Relaxed surfaces of CaAs2O6 (C2/c)

Miller indices refer to the conventional cell with roughly a = 11.1 Å, b = 9.5 Å, c = 5.3 Å, beta = 105.2°. A slab's termination, or an adsorbate's site, needn't be the most stable one. Unless it was free, the lattice is the bulk crystal's, which may come from another functional.

A (11-1) slab (12 As, 6 Ca and 36 O atoms), relaxed in r2SCAN:
54
Lattice="7.3032 0 0 0.0504 8.1422 0 0 0 28.5159" pbc="T T F"
O 1.059 4.108 7.729
O 3.051 0.1 8.301
Ca 1.809 6.185 8.405
O 3.886 5.369 8.609
O 0.284 1.53 8.832
As 0.274 3.162 8.799
O 5.881 3.581 8.928
O 6.627 6.207 9.066
As 5.332 5.197 9.326
As 3.08 0.156 9.949
Ca 6.733 0 10.331
O 0.88 3.732 10.429
O 1.782 7.397 10.42
O 2.845 1.878 10.585
O 4.568 7.941 10.697
O 4.988 4.957 11.038
As 1.527 2.498 11.458
O 0.368 1.432 11.923
O 6.929 6.645 12.137
As 5.851 5.448 12.463
O 2.212 3.382 12.767
O 6.397 4.099 13.206
O 2.736 0.017 13.487
O 4.525 6.05 13.457
Ca 0.567 8.038 13.732
O 5.51 0.523 13.778
As 4.256 7.686 13.998
As 2.043 3.001 14.518
O 0.738 2.021 14.737
Ca 5.732 2.649 14.784
O 3.513 2.527 15.029
O 1.773 4.637 15.059
O 7.205 6.587 15.31
O 4.087 7.305 15.749
As 0.448 5.239 16.053
O 6.673 4.041 16.379
O 5.881 1.112 16.593
As 4.722 0.047 17.058
O 1.311 5.729 17.478
O 1.731 2.746 17.819
O 3.404 0.667 17.93
O 4.517 3.29 18.095
O 5.418 6.955 18.087
Ca 6.818 2.545 18.185
As 3.168 2.388 18.566
As 0.967 5.489 19.19
O 6.975 4.479 19.45
O 0.417 7.106 19.588
O 5.965 1.015 19.684
As 6.025 7.525 19.716
O 2.413 5.318 19.907
Ca 4.49 4.502 20.111
O 3.197 2.445 20.215
O 5.24 6.579 20.787
